Relaxed structures from a DFT study of Re substituting for Mo at the Σ5 (310)[001] symmetric tilt grain boundary in bcc Mo; one Re atom per 0.31 nm² of boundary, pulled along its normal at 0 K with the lateral lattice held, 52-site bicrystal 5.2 Å across at its narrowest with boundaries 13 Å apart

They can include metastable forms, forms that only their symmetry keeps from distorting, and reference structures, such as a clean host or a free molecule. Many lattices were held, and may come from another functional. Learned potentials proposed many of the starting structures, and made any amorphous part.

A periodic cell (50 Mo and 2 Re atoms), relaxed in RPBE with the lattice held, which leaves a tensile stress of 18.8 GPa along z:
52
Lattice="6.3545 0 0 -1.5886 5.0237 0 0 0 28.2099" pbc="T T T"
Mo 1.612 4.517 0.006
Mo 4.39 1.588 1.237
Mo 1.196 1.572 1.296
Mo -0.31 3.604 2.332
Mo 2.866 3.61 2.31
Mo 2.864 0.565 3.347
Mo 6.04 0.565 3.355
Mo 1.279 2.572 4.427
Mo 4.455 2.573 4.419
Mo -0.311 4.567 5.472
Mo 2.866 4.567 5.464
Mo -0.315 1.54 6.526
Mo 2.863 1.536 6.519
Mo 1.274 3.54 7.593
Mo 4.45 3.544 7.589
Mo 1.276 0.511 8.646
Mo 4.453 0.517 8.638
Mo -0.311 2.506 9.687
Mo 2.868 2.501 9.694
Mo 1.267 4.499 10.768
Mo 4.443 4.52 10.757
Mo 1.274 1.47 11.809
Mo 4.463 1.501 11.823
Re -0.355 3.522 12.771
Mo 2.804 3.503 12.808
Mo -0.027 0.518 14.032
Mo 3.153 0.5 14.109
Mo 0.375 3.429 15.343
Mo 3.57 3.446 15.4
Mo 1.9 1.408 16.415
Mo 5.075 1.414 16.437
Mo -1.274 4.453 17.46
Mo 1.901 4.452 17.452
Mo 0.31 2.446 18.524
Mo 3.487 2.446 18.532
Mo 1.899 0.451 19.57
Mo 5.077 0.451 19.577
Mo 1.903 3.482 20.624
Mo 5.08 3.478 20.631
Mo 0.315 1.474 21.694
Mo 3.492 1.477 21.699
Mo 0.313 4.5 22.743
Mo 3.489 4.506 22.751
Mo 1.897 2.516 23.799
Mo 5.077 2.511 23.792
Mo 0.323 0.498 24.862
Mo 3.498 0.518 24.873
Mo 0.302 3.516 25.928
Mo 3.491 3.548 25.914
Mo 1.961 1.515 26.913
Re 5.121 1.495 26.876
Mo 4.792 4.5 28.136

A periodic cell (50 Mo and 2 Re atoms), relaxed in RPBE with the lattice held, which leaves a tensile stress of 24.6 GPa along z:
52
Lattice="6.3545 0 0 -1.5886 5.0237 0 0 0 29.0083" pbc="T T T"
Mo 1.603 4.569 0.113
Mo 4.424 1.608 1.254
Mo 1.233 1.571 1.396
Mo -0.291 3.6 2.435
Mo 2.883 3.639 2.388
Mo 2.89 0.579 3.456
Mo 6.067 0.574 3.484
Mo 1.304 2.578 4.576
Mo 4.482 2.576 4.563
Mo -0.283 4.565 5.642
Mo 2.892 4.566 5.63
Mo -0.288 1.534 6.72
Mo 2.89 1.528 6.706
Mo 1.302 3.528 7.811
Mo 4.478 3.534 7.801
Mo 1.304 0.492 8.88
Mo 4.479 0.502 8.868
Mo -0.283 2.487 9.944
Mo 2.897 2.478 9.948
Mo 4.469 4.495 11.039
Mo 1.296 4.467 11.062
Mo 1.303 1.434 12.122
Mo 4.484 1.481 12.111
Re -0.334 3.503 13.104
Mo 2.838 3.465 13.15
Mo -0.008 0.452 14.32
Mo 3.161 0.452 14.615
Mo 0.341 3.412 15.76
Mo 3.533 3.449 15.9
Mo 1.882 1.382 16.891
Mo 5.056 1.421 16.939
Mo -1.303 4.447 17.987
Mo 1.874 4.442 17.96
Mo 0.283 2.445 19.067
Mo 3.46 2.444 19.08
Mo 1.872 0.456 20.133
Mo 5.047 0.456 20.147
Mo 1.874 3.493 21.211
Mo 5.052 3.487 21.223
Mo 0.286 1.488 22.305
Mo 3.461 1.494 22.314
Mo 0.285 4.52 23.372
Mo 3.46 4.53 23.384
Mo 5.046 2.535 24.447
Mo 1.867 2.544 24.453
Mo 0.295 0.526 25.543
Mo 3.468 0.555 25.566
Mo 0.28 3.54 26.614
Mo 3.461 3.588 26.627
Re 5.096 1.52 27.607
Mo 1.924 1.556 27.655
Mo 4.773 4.573 28.826

A periodic cell (50 Mo and 2 Re atoms), relaxed in RPBE with the lattice held, which leaves a tensile stress of 24.7 GPa along z:
52
Lattice="6.3545 0 0 -1.5886 5.0237 0 0 0 29.8067" pbc="T T T"
Mo 1.515 4.762 0.527
Mo 4.656 1.62 1.266
Mo 1.543 1.565 1.668
Mo -0.09 3.635 2.65
Mo 3.105 3.697 2.558
Mo -0.072 0.616 3.674
Mo 3.105 0.642 3.66
Mo 1.52 2.638 4.774
Mo 4.699 2.635 4.754
Mo 3.11 4.619 5.837
Mo -0.063 4.627 5.851
Mo -0.071 1.592 6.923
Mo 3.105 1.578 6.904
Mo 1.522 3.584 8.016
Mo 4.695 3.587 7.999
Mo 1.523 0.534 9.063
Mo 4.695 0.557 9.084
Mo 3.109 2.522 10.136
Mo -0.069 2.537 10.168
Mo 4.686 4.546 11.25
Mo 1.511 4.527 11.265
Mo 1.529 1.474 12.313
Mo 4.686 1.562 12.311
Mo 3.119 3.57 13.28
Re -0.111 3.564 13.425
Mo 0.013 0.416 14.403
Mo 3.241 0.266 15.418
Mo 0.102 3.403 16.168
Mo 3.217 3.461 16.561
Mo 1.654 1.329 17.453
Mo 4.847 1.391 17.542
Mo 1.653 4.385 18.555
Mo 4.83 4.409 18.569
Mo 0.058 2.391 19.649
Mo 3.238 2.389 19.669
Mo 1.648 0.407 20.732
Mo 4.82 0.4 20.746
Mo 1.653 3.448 21.799
Mo 4.829 3.434 21.818
Mo 0.062 1.44 22.893
Mo 3.235 1.442 22.91
Mo 0.062 4.469 23.978
Mo 3.234 4.491 23.957
Mo 1.648 2.503 25.031
Mo 4.826 2.488 25.063
Mo 0.07 0.479 26.144
Mo 3.245 0.498 26.159
Mo 0.07 3.462 27.205
Mo 3.227 3.551 27.206
Mo 1.636 1.452 28.171
Re 4.867 1.46 28.325
Mo 4.744 4.609 29.295

A periodic cell (50 Mo and 2 Re atoms), relaxed in RPBE with the lattice held, which leaves a tensile stress of 24.8 GPa along z:
52
Lattice="6.3545 0 0 -1.5886 5.0237 0 0 0 30.0062" pbc="T T T"
Mo 1.525 4.778 0.582
Mo 4.672 1.621 1.281
Mo 1.568 1.57 1.72
Mo 3.126 3.704 2.603
Mo -0.075 3.645 2.702
Mo -0.052 0.624 3.72
Mo 3.126 0.651 3.705
Mo 1.54 2.647 4.82
Mo 4.72 2.644 4.804
Mo -0.041 4.637 5.901
Mo 3.131 4.628 5.885
Mo -0.05 1.602 6.972
Mo 3.126 1.588 6.95
Mo 4.716 3.595 8.048
Mo 1.544 3.594 8.065
Mo 1.546 0.543 9.111
Mo 4.717 0.567 9.133
Mo -0.047 2.546 10.224
Mo 3.13 2.534 10.184
Mo 1.533 4.538 11.313
Mo 4.709 4.557 11.303
Mo 1.55 1.479 12.362
Mo 4.708 1.578 12.359
Mo 3.146 3.594 13.317
Re -0.088 3.569 13.508
Mo 0.033 0.415 14.445
Mo 3.232 0.237 15.586
Mo 0.085 3.395 16.284
Mo 3.19 3.445 16.723
Mo 1.632 1.311 17.607
Mo 4.833 1.37 17.707
Mo 1.632 4.365 18.708
Mo 4.81 4.392 18.724
Mo 0.038 2.371 19.807
Mo 3.218 2.368 19.823
Mo 1.627 0.387 20.889
Mo 4.799 0.379 20.905
Mo 1.632 3.428 21.954
Mo 4.808 3.414 21.976
Mo 0.041 1.42 23.052
Mo 3.213 1.422 23.068
Mo 0.041 4.448 24.137
Mo 3.212 4.472 24.114
Mo 1.628 2.482 25.188
Mo 4.805 2.47 25.227
Mo 0.049 0.458 26.306
Mo 3.225 0.477 26.317
Mo 0.05 3.438 27.364
Mo 3.208 3.537 27.364
Mo 1.612 1.421 28.322
Re 4.847 1.446 28.512
Mo 4.728 4.601 29.448
